Relaxed structures from a DFT study of TiSi2 (Fddd); C54 structure, axes b < a < c, in uniaxial strain normal to (100)

They can include metastable forms, forms that only their symmetry keeps from distorting, and reference structures, such as a clean host or a free molecule. Many lattices were held, and may come from another functional.

The crystal (TiSi2), relaxed in r2SCAN with its uniaxial tensile strain held at 1.2% and no other strain:
{"group": "Fddd", "origin": 2, "cell": {"a": 4.782, "b": 8.333, "c": 8.514}, "sites": [["Si", "16f", 0.125, 0.2874, 0.125], ["Ti", "8b", 0.125, 0.125, 0.625]]}

The crystal (TiSi2), relaxed in r2SCAN with its uniaxial tensile strain held at 3% and no other strain:
{"group": "Fddd", "origin": 2, "cell": {"a": 4.782, "b": 8.481, "c": 8.514}, "sites": [["Si", "16f", 0.125, 0.2871, 0.125], ["Ti", "8b", 0.125, 0.125, 0.625]]}

The crystal (TiSi2), relaxed in r2SCAN with its uniaxial tensile strain held at 6% and no other strain:
{"group": "Fddd", "origin": 2, "cell": {"a": 4.782, "b": 8.514, "c": 8.728}, "sites": [["Si", "16g", 0.125, 0.125, 0.464], ["Ti", "8a", 0.125, 0.125, 0.125]]}

The crystal (TiSi2), relaxed in r2SCAN with its uniaxial tensile strain held at 9% and no other strain:
{"group": "Fddd", "origin": 2, "cell": {"a": 4.782, "b": 8.514, "c": 8.975}, "sites": [["Si", "16g", 0.125, 0.125, 0.4657], ["Ti", "8a", 0.125, 0.125, 0.125]]}

The crystal (TiSi2), relaxed in r2SCAN with its uniaxial tensile strain held at 12% and no other strain:
{"group": "Fddd", "origin": 2, "cell": {"a": 4.782, "b": 8.514, "c": 9.223}, "sites": [["Si", "16g", 0.125, 0.125, 0.4726], ["Ti", "8a", 0.125, 0.125, 0.125]]}

The crystal (TiSi2), relaxed in r2SCAN with its uniaxial tensile strain held at 10.5% and no other strain:
{"group": "Fddd", "origin": 2, "cell": {"a": 4.782, "b": 8.514, "c": 9.099}, "sites": [["Si", "16g", 0.125, 0.125, 0.4673], ["Ti", "8a", 0.125, 0.125, 0.125]]}

The crystal (TiSi2), relaxed in r2SCAN with its uniaxial tensile strain held at 15% and no other strain:
{"group": "Fddd", "origin": 2, "cell": {"a": 4.782, "b": 8.514, "c": 9.47}, "sites": [["Si", "16g", 0.125, 0.125, 0.4911], ["Ti", "8a", 0.125, 0.125, 0.125]]}

The crystal (TiSi2), relaxed in r2SCAN with its uniaxial tensile strain held at 11.25% and no other strain:
{"group": "Fddd", "origin": 2, "cell": {"a": 4.782, "b": 8.514, "c": 9.161}, "sites": [["Si", "16g", 0.125, 0.125, 0.4696], ["Ti", "8a", 0.125, 0.125, 0.125]]}

The crystal (TiSi2), relaxed in PBEsol with its uniaxial tensile strain held at 1.2% and no other strain:
{"group": "Fddd", "origin": 2, "cell": {"a": 4.764, "b": 8.283, "c": 8.499}, "sites": [["Si", "16f", 0.125, 0.2888, 0.125], ["Ti", "8b", 0.125, 0.125, 0.625]]}

The crystal (TiSi2), relaxed in PBEsol with its uniaxial tensile strain held at 3% and no other strain:
{"group": "Fddd", "origin": 2, "cell": {"a": 4.764, "b": 8.43, "c": 8.499}, "sites": [["Si", "16f", 0.125, 0.2887, 0.125], ["Ti", "8b", 0.125, 0.125, 0.625]]}

The crystal (TiSi2), relaxed in PBEsol with its uniaxial tensile strain held at 6% and no other strain:
{"group": "Fddd", "origin": 2, "cell": {"a": 4.764, "b": 8.499, "c": 8.676}, "sites": [["Si", "16g", 0.125, 0.125, 0.4616], ["Ti", "8a", 0.125, 0.125, 0.125]]}

The crystal (TiSi2), relaxed in PBEsol with its uniaxial tensile strain held at 9% and no other strain:
{"group": "Fddd", "origin": 2, "cell": {"a": 4.764, "b": 8.499, "c": 8.922}, "sites": [["Si", "16g", 0.125, 0.125, 0.4622], ["Ti", "8a", 0.125, 0.125, 0.125]]}

The crystal (TiSi2), relaxed in PBEsol with its uniaxial tensile strain held at 12% and no other strain:
{"group": "Fddd", "origin": 2, "cell": {"a": 4.764, "b": 8.499, "c": 9.167}, "sites": [["Si", "16g", 0.125, 0.125, 0.4633], ["Ti", "8a", 0.125, 0.125, 0.125]]}

The crystal (TiSi2), relaxed in PBEsol with its uniaxial tensile strain held at 15% and no other strain:
{"group": "Fddd", "origin": 2, "cell": {"a": 4.764, "b": 8.499, "c": 9.413}, "sites": [["Si", "16g", 0.125, 0.125, 0.4704], ["Ti", "8a", 0.125, 0.125, 0.125]]}

The crystal (TiSi2), relaxed in PBEsol with its uniaxial tensile strain held at 18% and no other strain:
{"group": "Fddd", "origin": 2, "cell": {"a": 4.764, "b": 8.499, "c": 9.658}, "sites": [["Si", "16g", 0.125, 0.125, 0.4915], ["Ti", "8a", 0.125, 0.125, 0.125]]}

The crystal (TiSi2), relaxed in PBEsol with its uniaxial tensile strain held at 16.5% and no other strain:
{"group": "Fddd", "origin": 2, "cell": {"a": 4.764, "b": 8.499, "c": 9.535}, "sites": [["Si", "16g", 0.125, 0.125, 0.4867], ["Ti", "8a", 0.125, 0.125, 0.125]]}

The crystal (TiSi2), relaxed in PBEsol with its uniaxial tensile strain held at 15.75% and no other strain:
{"group": "Fddd", "origin": 2, "cell": {"a": 4.764, "b": 8.499, "c": 9.474}, "sites": [["Si", "16g", 0.125, 0.125, 0.481], ["Ti", "8a", 0.125, 0.125, 0.125]]}

The crystal (TiSi2), relaxed in PBEsol with its uniaxial tensile strain held at 15.37% and no other strain:
{"group": "Fddd", "origin": 2, "cell": {"a": 4.764, "b": 8.499, "c": 9.443}, "sites": [["Si", "16g", 0.125, 0.125, 0.4727], ["Ti", "8a", 0.125, 0.125, 0.125]]}

The crystal (TiSi2), relaxed in PBEsol with its uniaxial tensile strain held at 13.68% and no other strain:
{"group": "Fddd", "origin": 2, "cell": {"a": 4.764, "b": 8.499, "c": 9.305}, "sites": [["Si", "16g", 0.125, 0.125, 0.4672], ["Ti", "8a", 0.125, 0.125, 0.125]]}

The crystal (TiSi2), relaxed in RPBE with its uniaxial tensile strain held at 1.2% and no other strain:
{"group": "Fddd", "origin": 2, "cell": {"a": 4.834, "b": 8.418, "c": 8.601}, "sites": [["Si", "16f", 0.125, 0.2875, 0.125], ["Ti", "8b", 0.125, 0.125, 0.625]]}

The crystal (TiSi2), relaxed in RPBE with its uniaxial tensile strain held at 3% and no other strain:
{"group": "Fddd", "origin": 2, "cell": {"a": 4.834, "b": 8.568, "c": 8.601}, "sites": [["Si", "16f", 0.125, 0.2872, 0.125], ["Ti", "8b", 0.125, 0.125, 0.625]]}

The crystal (TiSi2), relaxed in RPBE with its uniaxial tensile strain held at 6% and no other strain:
{"group": "Fddd", "origin": 2, "cell": {"a": 4.834, "b": 8.601, "c": 8.817}, "sites": [["Si", "16g", 0.125, 0.125, 0.4638], ["Ti", "8a", 0.125, 0.125, 0.125]]}

The crystal (TiSi2), relaxed in RPBE with its uniaxial tensile strain held at 9% and no other strain:
{"group": "Fddd", "origin": 2, "cell": {"a": 4.834, "b": 8.601, "c": 9.067}, "sites": [["Si", "16g", 0.125, 0.125, 0.4653], ["Ti", "8a", 0.125, 0.125, 0.125]]}

The crystal (TiSi2), relaxed in RPBE with its uniaxial tensile strain held at 15% and no other strain:
{"group": "Fddd", "origin": 2, "cell": {"a": 4.834, "b": 8.601, "c": 9.566}, "sites": [["Si", "16g", 0.125, 0.125, 0.4891], ["Ti", "8a", 0.125, 0.125, 0.125]]}

The crystal (TiSi2), relaxed in RPBE with its uniaxial tensile strain held at 13.5% and no other strain:
{"group": "Fddd", "origin": 2, "cell": {"a": 4.834, "b": 8.601, "c": 9.441}, "sites": [["Si", "16g", 0.125, 0.125, 0.4801], ["Ti", "8a", 0.125, 0.125, 0.125]]}

The crystal (TiSi2), relaxed in RPBE with its uniaxial tensile strain held at 12.75% and no other strain:
{"group": "Fddd", "origin": 2, "cell": {"a": 4.834, "b": 8.601, "c": 9.379}, "sites": [["Si", "16g", 0.125, 0.125, 0.4723], ["Ti", "8a", 0.125, 0.125, 0.125]]}

The crystal (TiSi2), relaxed in RPBE with its uniaxial tensile strain held at 12% and no other strain:
{"group": "Fddd", "origin": 2, "cell": {"a": 4.834, "b": 8.601, "c": 9.316}, "sites": [["Si", "16g", 0.125, 0.125, 0.4698], ["Ti", "8a", 0.125, 0.125, 0.125]]}
